Relaxed structures: P63/mmc Ti2GaN(10-11) on Fm-3m Al(100)

3 cells of Ti2GaN(10-11) on 15 of Al(100), with [1-210] along [01-2]; the film is strained by −0.9% and −1.1% in the plane and +0.7% along its normal. The learned potential PET-MAD placed the film on the substrate, for up to three pairs of terminations. DFT then relaxed up to 6 Å on each side of the interface, with the rest of the substrate held and the rest of the film rigid, and the same atoms of each slab alone.

The interface (90 Al, 30 Ga, 30 N and 60 Ti atoms), relaxed in r2SCAN+rVV10:
210
Lattice="2.8127 8.4381 0 -14.0635 0 0 0 0 38.4" pbc="T T F"
Al -12.659 1.403 7.277
Al -9.847 1.403 7.277
Al -7.034 1.403 7.277
Al -4.221 1.403 7.277
Al -1.409 1.403 7.277
Al -9.847 4.216 7.277
Al -7.034 4.216 7.277
Al -4.221 4.216 7.277
Al -1.409 4.216 7.277
Al 1.404 4.216 7.277
Al -9.847 7.028 7.277
Al -7.034 7.028 7.277
Al -4.221 7.028 7.277
Al -1.409 7.028 7.277
Al 1.404 7.028 7.277
Al -11.253 2.811 9.307
Al -8.441 2.811 9.307
Al -5.628 2.811 9.307
Al -2.815 2.811 9.307
Al -0.002 2.811 9.307
Al -11.253 5.624 9.307
Al -8.441 5.624 9.307
Al -5.628 5.624 9.307
Al -2.815 5.624 9.307
Al -0.002 5.624 9.307
Al -8.441 8.436 9.307
Al -5.628 8.436 9.307
Al -2.815 8.436 9.307
Al -0.002 8.436 9.307
Al 2.81 8.436 9.307
Al -12.657 1.406 11.32
Al -9.845 1.406 11.32
Al -7.032 1.406 11.32
Al -4.219 1.406 11.32
Al -1.407 1.406 11.32
Al -9.845 4.219 11.32
Al -7.032 4.219 11.32
Al -4.219 4.219 11.32
Al -1.407 4.219 11.32
Al 1.406 4.219 11.32
Al -9.845 7.032 11.32
Al -7.032 7.032 11.32
Al -4.219 7.032 11.32
Al -1.407 7.032 11.32
Al 1.406 7.032 11.32
Al 0.032 5.658 13.242
Al -2.773 0.044 13.294
Al -5.674 0.068 13.293
Al -11.224 2.783 13.284
Al -2.834 2.79 13.283
Al 0.001 2.78 13.25
Al -11.243 5.604 13.316
Al -2.865 5.634 13.25
Al -11.255 8.408 13.314
Al -8.394 8.405 13.296
Al -8.443 0.013 13.361
Al -8.415 2.826 13.368
Al -5.669 2.873 13.354
Al -8.396 5.616 13.353
Al -5.656 5.652 13.361
Al -1.385 4.26 15.066
Al -1.441 7.131 15.061
Al -12.587 1.315 15.181
Al 1.362 4.102 15.229
Al -4.309 1.509 15.278
Al -9.873 4.171 15.286
Al -4.202 4.288 15.281
Al -9.842 6.973 15.282
Al -4.21 7.083 15.291
Al -9.809 1.386 15.394
Al -1.284 1.384 15.353
Al 1.37 6.961 15.376
Al -7.079 1.488 15.506
Al -7.011 7.063 15.492
Al -7.004 4.298 15.596
Al -3.113 0.085 17.1
Al -2.471 3.027 17.078
Al -1.269 5.762 17.202
Al -8.632 8.36 17.381
Al -10.705 2.793 17.506
Al -9.636 5.536 17.55
Al -13.262 2.017 17.569
Al -12.292 5.009 17.598
Al -11.272 7.704 17.575
Al -5.732 1.041 17.896
Al -4.884 3.882 17.948
Al -3.851 6.686 17.932
Al -8.23 1.901 18.419
Al -7.288 4.711 18.5
Al -6.333 7.516 18.478
Ti -3.521 1.884 19.307
Ga -0.956 2.619 19.277
Ti -2.588 4.695 19.33
Ti -1.63 7.513 19.318
Ga 0.955 8.229 19.343
Ga 0.008 5.415 19.389
Ti -10.68 1.167 19.687
Ti -9.721 3.966 19.734
Ti -8.785 6.823 19.718
N -5.181 0.881 19.924
N -4.248 3.69 19.927
N -3.299 6.508 19.933
Ti -13.449 0.537 19.991
Ti -12.497 3.334 19.969
Ti -11.543 6.162 19.988
Ti -6.003 2.717 20.37
Ti -5.064 5.538 20.364
Ti -4.117 8.344 20.364
N -12.135 1.657 21.131
Ga -8.531 1.985 21.109
N -11.196 4.467 21.131
Ga -7.591 4.825 21.138
N -10.255 7.287 21.141
Ga -6.648 7.648 21.124
Ga -1.813 1.347 21.511
Ga -0.887 4.123 21.521
Ga 0.059 6.97 21.533
Ti -4.434 0.642 21.826
Ti -3.504 3.456 21.831
Ti -2.556 6.265 21.829
Ti -10.813 2.776 22.226
Ti -9.878 5.593 22.233
Ti -8.935 8.408 22.228
N -5.208 2.46 22.404
N -4.266 5.275 22.407
N -3.327 8.086 22.404
Ti 0.529 2.119 22.613
Ti 1.465 4.931 22.604
Ti 2.404 7.75 22.613
Ti -6.848 1.444 23.078
Ti -5.909 4.258 23.081
Ti -4.971 7.07 23.079
Ga -9.462 0.765 23.549
Ga -8.527 3.573 23.542
Ga -7.588 6.391 23.549
N -13.121 0.423 23.717
N -12.183 3.235 23.715
N -11.249 6.048 23.715
Ga -2.733 0.084 23.964
Ga -1.798 2.887 23.967
Ga -0.858 5.7 23.963
Ti -4.394 2.196 24.363
Ti -3.454 5.008 24.363
Ti -2.515 7.82 24.36
Ti -11.746 1.534 24.797
Ti -10.808 4.346 24.797
Ti -9.871 7.159 24.797
N -6.096 1.201 24.997
N -5.158 4.014 24.997
N -4.221 6.827 24.997
Ti -0.445 0.866 25.198
Ti 0.493 3.679 25.198
Ti 1.43 6.491 25.198
Ti -7.791 0.19 25.629
Ti -6.854 3.003 25.629
Ti -5.916 5.816 25.629
Ga -9.459 2.323 26.079
Ga -8.521 5.135 26.079
Ga -7.583 7.948 26.079
N -13.125 1.975 26.275
N -12.188 4.787 26.275
N -11.25 7.6 26.275
Ga -2.742 1.642 26.541
Ga -1.804 4.455 26.541
Ga -0.867 7.268 26.541
Ti -5.337 0.945 26.897
Ti -4.399 3.758 26.897
Ti -3.461 6.57 26.897
Ti -12.693 0.271 27.362
Ti -11.755 3.083 27.362
Ti -10.818 5.896 27.362
N -6.083 2.755 27.534
N -5.145 5.567 27.534
N -4.207 8.38 27.534
Ti -0.432 2.432 27.732
Ti 0.505 5.245 27.732
Ti 1.443 8.057 27.732
Ti -7.789 1.759 28.159
Ti -6.851 4.571 28.159
Ti -5.914 7.384 28.159
Ga -10.401 1.064 28.577
Ga -9.464 3.877 28.577
Ga -8.526 6.689 28.577
N -0.012 0.731 28.851
N 0.925 3.544 28.851
N 1.863 6.357 28.851
Ga -3.698 0.403 29.071
Ga -2.76 3.216 29.071
Ga -1.823 6.029 29.071
Ti -5.37 2.517 29.437
Ti -4.433 5.329 29.437
Ti -3.495 8.142 29.437
Ti -12.725 1.844 29.967
Ti -11.787 4.657 29.967
Ti -10.85 7.469 29.967
N -6.985 1.494 30.164
N -6.048 4.307 30.164
N -5.11 7.12 30.164
Ti -1.344 1.179 30.358
Ti -0.406 3.991 30.358
Ti 0.531 6.804 30.358
Ti -8.677 0.496 30.578
Ti -7.739 3.309 30.578
Ti -6.801 6.121 30.578
Ga -10.312 2.605 31.002
Ga -9.374 5.417 31.002
Ga -8.437 8.23 31.002
N -0.105 2.328 31.152
N 0.832 5.141 31.152
N 1.77 7.953 31.152

The strained slab of P63/mmc Ti2GaN(10-11) alone (30 Ga, 30 N and 60 Ti atoms), relaxed in r2SCAN+rVV10:
120
Lattice="2.8127 8.4381 0 -14.0635 0 0 0 0 25.6" pbc="T T F"
Ga -0.929 2.62 6.706
Ga 0.009 5.432 6.706
Ga 0.946 8.245 6.706
Ti -3.523 1.922 7.136
Ti -2.585 4.734 7.136
Ti -1.648 7.547 7.136
Ti -10.816 1.227 7.494
Ti -9.878 4.04 7.494
Ti -8.941 6.853 7.494
N -5.224 0.927 7.555
N -4.287 3.74 7.555
N -3.349 6.553 7.555
Ti -13.531 0.569 7.841
Ti -12.593 3.382 7.841
Ti -11.655 6.195 7.841
Ti -5.89 2.713 8.292
Ti -4.952 5.526 8.292
Ti -4.015 8.338 8.292
Ga -8.518 2.024 8.716
Ga -7.58 4.837 8.716
Ga -6.642 7.649 8.716
N -12.18 1.683 8.915
N -11.243 4.495 8.915
N -10.305 7.308 8.915
Ga -1.773 1.338 9.15
Ga -0.836 4.151 9.15
Ga 0.102 6.963 9.15
Ti -4.393 0.651 9.568
Ti -3.455 3.463 9.568
Ti -2.517 6.276 9.568
Ti -10.819 2.793 9.995
Ti -9.881 5.606 9.995
Ti -8.944 8.419 9.995
N -5.164 2.469 10.2
N -4.227 5.282 10.2
N -3.289 8.095 10.2
Ti 0.506 2.14 10.398
Ti 1.444 4.952 10.398
Ti 2.381 7.765 10.398
Ti -6.852 1.467 10.845
Ti -5.914 4.28 10.845
Ti -4.977 7.093 10.845
Ga -9.457 0.776 11.249
Ga -8.519 3.589 11.249
Ga -7.582 6.402 11.249
N -13.123 0.438 11.487
N -12.185 3.25 11.487
N -11.247 6.063 11.487
Ga -2.727 0.093 11.679
Ga -1.79 2.905 11.679
Ga -0.852 5.718 11.679
Ti -4.395 2.214 12.112
Ti -3.458 5.027 12.112
Ti -2.52 7.839 12.112
Ti -11.746 1.551 12.558
Ti -10.809 4.363 12.558
Ti -9.871 7.176 12.558
N -6.096 1.218 12.759
N -5.159 4.031 12.759
N -4.221 6.843 12.759
Ti -0.445 0.883 12.959
Ti 0.492 3.695 12.959
Ti 1.43 6.508 12.959
Ti -7.792 0.207 13.39
Ti -6.854 3.02 13.39
Ti -5.917 5.832 13.39
Ga -9.459 2.339 13.84
Ga -8.521 5.152 13.84
Ga -7.584 7.965 13.84
N -13.126 1.992 14.036
N -12.188 4.804 14.036
N -11.251 7.617 14.036
Ga -2.742 1.659 14.302
Ga -1.805 4.472 14.302
Ga -0.867 7.284 14.302
Ti -5.337 0.962 14.658
Ti -4.399 3.774 14.658
Ti -3.462 6.587 14.658
Ti -12.693 0.288 15.123
Ti -11.755 3.1 15.123
Ti -10.818 5.913 15.123
N -6.083 2.772 15.295
N -5.145 5.584 15.295
N -4.208 8.397 15.295
Ti -0.433 2.449 15.493
Ti 0.505 5.262 15.493
Ti 1.442 8.074 15.493
Ti -7.789 1.776 15.92
Ti -6.852 4.588 15.92
Ti -5.914 7.401 15.92
Ga -10.402 1.081 16.338
Ga -9.464 3.893 16.338
Ga -8.527 6.706 16.338
N -0.013 0.748 16.612
N 0.925 3.561 16.612
N 1.862 6.373 16.612
Ga -3.698 0.42 16.832
Ga -2.761 3.233 16.832
Ga -1.823 6.045 16.832
Ti -5.371 2.534 17.199
Ti -4.433 5.346 17.199
Ti -3.495 8.159 17.199
Ti -12.725 1.861 17.728
Ti -11.787 4.673 17.728
Ti -10.85 7.486 17.728
N -6.986 1.511 17.925
N -6.048 4.324 17.925
N -5.11 7.136 17.925
Ti -1.344 1.196 18.119
Ti -0.407 4.008 18.119
Ti 0.531 6.821 18.119
Ti -8.677 0.513 18.339
Ti -7.739 3.325 18.339
Ti -6.802 6.138 18.339
Ga -10.312 2.622 18.764
Ga -9.374 5.434 18.764
Ga -8.437 8.247 18.764
N -0.106 2.345 18.913
N 0.832 5.157 18.913
N 1.77 7.97 18.913

The interface (90 Al, 30 Ga, 30 N and 60 Ti atoms), relaxed in r2SCAN+rVV10:
210
Lattice="2.8127 8.4381 0 -14.0635 0 0 0 0 38.4" pbc="T T F"
Al -12.659 1.403 7.256
Al -9.847 1.403 7.256
Al -7.034 1.403 7.256
Al -4.221 1.403 7.256
Al -1.409 1.403 7.256
Al -9.847 4.216 7.256
Al -7.034 4.216 7.256
Al -4.221 4.216 7.256
Al -1.409 4.216 7.256
Al 1.404 4.216 7.256
Al -9.847 7.028 7.256
Al -7.034 7.028 7.256
Al -4.221 7.028 7.256
Al -1.409 7.028 7.256
Al 1.404 7.028 7.256
Al -11.253 2.811 9.286
Al -8.441 2.811 9.286
Al -5.628 2.811 9.286
Al -2.815 2.811 9.286
Al -0.002 2.811 9.286
Al -11.253 5.624 9.286
Al -8.441 5.624 9.286
Al -5.628 5.624 9.286
Al -2.815 5.624 9.286
Al -0.002 5.624 9.286
Al -8.441 8.436 9.286
Al -5.628 8.436 9.286
Al -2.815 8.436 9.286
Al -0.002 8.436 9.286
Al 2.81 8.436 9.286
Al -12.657 1.406 11.3
Al -9.845 1.406 11.3
Al -7.032 1.406 11.3
Al -4.219 1.406 11.3
Al -1.407 1.406 11.3
Al -9.845 4.219 11.3
Al -7.032 4.219 11.3
Al -4.219 4.219 11.3
Al -1.407 4.219 11.3
Al 1.406 4.219 11.3
Al -9.845 7.032 11.3
Al -7.032 7.032 11.3
Al -4.219 7.032 11.3
Al -1.407 7.032 11.3
Al 1.406 7.032 11.3
Al -2.805 0.052 13.232
Al -2.85 5.631 13.247
Al 0.031 5.669 13.23
Al -5.684 0.056 13.289
Al -11.247 2.802 13.272
Al -5.659 2.84 13.336
Al -2.854 2.795 13.261
Al 0.03 2.782 13.271
Al -11.221 5.634 13.3
Al -8.408 5.57 13.324
Al -5.613 5.594 13.299
Al -11.237 8.409 13.31
Al -8.45 8.368 13.271
Al -5.605 8.396 13.303
Al -8.397 2.783 13.352
Al -1.41 7.122 15.043
Al -9.886 1.261 15.148
Al -1.364 4.218 15.056
Al -1.393 1.399 15.236
Al -9.867 4.143 15.232
Al -12.635 1.442 15.292
Al -4.405 1.486 15.312
Al -4.186 4.27 15.321
Al 1.385 4.346 15.288
Al -6.964 6.881 15.285
Al 1.395 7.124 15.303
Al -9.807 7.004 15.352
Al -4.19 7.076 15.384
Al -6.92 4.162 15.598
Al -7.181 1.445 15.748
Al -3.08 0.055 17.078
Al -2.455 2.961 17.074
Al -1.34 5.715 17.17
Al -8.002 8.119 17.305
Al -13.621 0.192 17.434
Al -9.722 2.428 17.412
Al -8.789 5.257 17.359
Al -11.576 5.808 17.389
Al -12.618 2.984 17.523
Al -5.589 0.911 18.029
Al -4.761 3.787 18.092
Al -3.747 6.583 18.079
Al -8.295 0.292 18.334
Al -6.425 6.027 18.315
Al -7.347 3.112 18.354
N -11.105 2.761 18.678
N -10.16 5.559 18.679
N -9.266 8.404 18.675
Ga -0.641 2.404 19.081
Ga 0.347 5.195 19.085
Ga 1.26 8.003 19.135
Ti -3.246 1.715 19.367
Ti -2.316 4.521 19.384
Ti -1.363 7.337 19.365
Ti -10.643 1.043 19.745
Ti -8.761 6.683 19.731
Ti -9.69 3.86 19.752
N -4.929 0.71 19.994
N -4.005 3.524 19.999
N -3.061 6.337 20.01
Ti -13.332 0.393 20.209
Ti -12.389 3.201 20.226
Ti -11.443 6.008 20.206
Ti -5.684 2.52 20.553
Ti -4.75 5.341 20.557
Ti -3.801 8.152 20.551
Ga -8.303 1.821 20.957
Ga -7.362 4.653 20.958
Ga -6.425 7.46 20.96
N -11.968 1.495 21.263
N -11.027 4.308 21.264
N -10.094 7.123 21.255
Ga -1.606 1.167 21.533
Ga -0.666 3.972 21.526
Ga 0.266 6.777 21.535
Ti -4.205 0.469 21.919
Ti -3.274 3.284 21.923
Ti -2.332 6.093 21.925
Ti -10.574 2.592 22.319
Ti -9.637 5.41 22.316
Ti -8.702 8.22 22.315
N -4.973 2.286 22.516
N -4.035 5.101 22.517
N -3.095 7.913 22.516
Ti -13.351 1.952 22.745
Ti -12.411 4.766 22.746
Ti -11.477 7.577 22.741
Ti -6.659 1.285 23.154
Ti -5.723 4.098 23.153
Ti -4.784 6.912 23.154
Ga -9.247 0.587 23.604
Ga -8.309 3.4 23.602
Ga -7.372 6.213 23.604
N -12.903 0.243 23.805
N -11.964 3.056 23.805
N -11.026 5.87 23.804
Ga -1.591 2.721 24.035
Ga -0.653 5.534 24.038
Ga 0.285 8.346 24.034
Ti -4.193 2.037 24.45
Ti -3.255 4.85 24.45
Ti -2.318 7.662 24.45
Ti -11.535 1.359 24.881
Ti -10.598 4.172 24.881
Ti -9.66 6.985 24.881
N -5.885 1.026 25.082
N -4.948 3.839 25.082
N -4.01 6.652 25.082
Ti -0.234 0.691 25.282
Ti 0.703 3.504 25.282
Ti 1.641 6.317 25.282
Ti -7.581 0.016 25.713
Ti -6.643 2.828 25.713
Ti -5.706 5.641 25.713
Ga -9.25 2.149 26.173
Ga -8.313 4.961 26.173
Ga -7.375 7.774 26.173
N -12.923 1.803 26.35
N -11.985 4.616 26.35
N -11.048 7.428 26.35
Ga -2.531 1.469 26.662
Ga -1.593 4.281 26.662
Ga -0.656 7.094 26.662
Ti -5.128 0.77 26.99
Ti -4.191 3.583 26.99
Ti -3.253 6.396 26.99
Ti -12.488 0.098 27.43
Ti -11.55 2.911 27.43
Ti -10.613 5.724 27.43
N -5.878 2.582 27.621
N -4.94 5.395 27.621
N -4.003 8.207 27.621
Ti -0.212 2.256 27.849
Ti 0.725 5.069 27.849
Ti 1.663 7.881 27.849
Ti -7.583 1.586 28.242
Ti -6.645 4.399 28.242
Ti -5.707 7.212 28.242
Ga -10.199 0.89 28.671
Ga -9.262 3.703 28.671
Ga -8.324 6.515 28.671
N -13.84 0.549 28.909
N -12.903 3.362 28.909
N -11.965 6.174 28.909
Ga -3.487 0.226 29.246
Ga -2.549 3.039 29.246
Ga -1.612 5.851 29.246
Ti -5.173 2.346 29.531
Ti -4.235 5.159 29.531
Ti -3.298 7.971 29.531
Ti -12.479 1.656 29.988
Ti -11.541 4.469 29.988
Ti -10.603 7.282 29.988
N -6.798 1.327 30.25
N -5.86 4.14 30.25
N -4.923 6.952 30.25
Ti -1.125 0.996 30.35
Ti -0.187 3.808 30.35
Ti 0.75 6.621 30.35
Ti -8.496 0.331 30.662
Ti -7.558 3.144 30.662
Ti -6.621 5.957 30.662
Ga -10.136 2.441 31.155
Ga -9.198 5.254 31.155
Ga -8.261 8.066 31.155

The strained slab of P63/mmc Ti2GaN(10-11) alone (30 Ga, 30 N and 60 Ti atoms), relaxed in r2SCAN+rVV10:
120
Lattice="2.8127 8.4381 0 -14.0635 0 0 0 0 25.6" pbc="T T F"
N -10.897 2.687 6.677
N -9.959 5.499 6.677
N -9.021 8.312 6.677
Ga -0.774 2.437 6.848
Ga 0.163 5.249 6.848
Ga 1.101 8.062 6.848
Ti -3.351 1.732 7.243
Ti -2.413 4.545 7.243
Ti -1.476 7.358 7.243
Ti -10.597 1.023 7.511
Ti -9.659 3.836 7.511
Ti -8.722 6.649 7.511
N -5.052 0.738 7.663
N -4.114 3.551 7.663
N -3.177 6.364 7.663
Ti -13.299 0.361 7.823
Ti -12.361 3.173 7.823
Ti -11.423 5.986 7.823
Ti -5.711 2.521 8.395
Ti -4.774 5.334 8.395
Ti -3.836 8.146 8.395
Ga -8.294 1.82 8.831
Ga -7.357 4.633 8.831
Ga -6.419 7.445 8.831
N -11.986 1.487 8.967
N -11.049 4.299 8.967
N -10.111 7.112 8.967
Ga -1.58 1.143 9.25
Ga -0.642 3.956 9.25
Ga 0.295 6.768 9.25
Ti -4.191 0.454 9.662
Ti -3.254 3.267 9.662
Ti -2.316 6.079 9.662
Ti -10.62 2.595 10.093
Ti -9.682 5.407 10.093
Ti -8.745 8.22 10.093
N -4.963 2.272 10.297
N -4.025 5.085 10.297
N -3.088 7.897 10.297
Ti -13.366 1.944 10.475
Ti -12.428 4.757 10.475
Ti -11.49 7.569 10.475
Ti -6.65 1.269 10.932
Ti -5.713 4.082 10.932
Ti -4.775 6.895 10.932
Ga -9.253 0.575 11.329
Ga -8.315 3.388 11.329
Ga -7.378 6.201 11.329
N -12.93 0.24 11.557
N -11.992 3.053 11.557
N -11.055 5.865 11.557
Ga -1.596 2.709 11.779
Ga -0.658 5.522 11.779
Ga 0.279 8.335 11.779
Ti -4.201 2.027 12.209
Ti -3.264 4.839 12.209
Ti -2.326 7.652 12.209
Ti -11.544 1.349 12.641
Ti -10.606 4.162 12.641
Ti -9.668 6.974 12.641
N -5.894 1.016 12.841
N -4.956 3.829 12.841
N -4.019 6.642 12.841
Ti -0.242 0.681 13.041
Ti 0.695 3.494 13.041
Ti 1.633 6.306 13.041
Ti -7.589 0.005 13.472
Ti -6.652 2.818 13.472
Ti -5.714 5.631 13.472
Ga -9.259 2.138 13.932
Ga -8.321 4.951 13.932
Ga -7.384 7.764 13.932
N -12.931 1.793 14.109
N -11.994 4.606 14.109
N -11.056 7.418 14.109
Ga -2.539 1.458 14.421
Ga -1.602 4.271 14.421
Ga -0.664 7.084 14.421
Ti -5.137 0.76 14.75
Ti -4.199 3.573 14.75
Ti -3.262 6.385 14.75
Ti -12.496 0.088 15.189
Ti -11.559 2.901 15.189
Ti -10.621 5.713 15.189
N -5.886 2.572 15.38
N -4.949 5.385 15.38
N -4.011 8.197 15.38
Ti -0.221 2.245 15.609
Ti 0.717 5.058 15.609
Ti 1.654 7.871 15.609
Ti -7.591 1.576 16.002
Ti -6.653 4.389 16.002
Ti -5.716 7.201 16.002
Ga -10.208 0.88 16.431
Ga -9.27 3.692 16.431
Ga -8.333 6.505 16.431
N -13.849 0.539 16.668
N -12.911 3.351 16.668
N -11.973 6.164 16.668
Ga -3.495 0.216 17.005
Ga -2.558 3.029 17.005
Ga -1.62 5.841 17.005
Ti -5.181 2.336 17.29
Ti -4.244 5.148 17.29
Ti -3.306 7.961 17.29
Ti -12.487 1.646 17.747
Ti -11.55 4.459 17.747
Ti -10.612 7.271 17.747
N -6.806 1.317 18.009
N -5.869 4.129 18.009
N -4.931 6.942 18.009
Ti -1.133 0.985 18.11
Ti -0.196 3.798 18.11
Ti 0.742 6.611 18.11
Ti -8.504 0.321 18.422
Ti -7.567 3.134 18.422
Ti -6.629 5.946 18.422
Ga -10.144 2.431 18.915
Ga -9.207 5.243 18.915
Ga -8.269 8.056 18.915
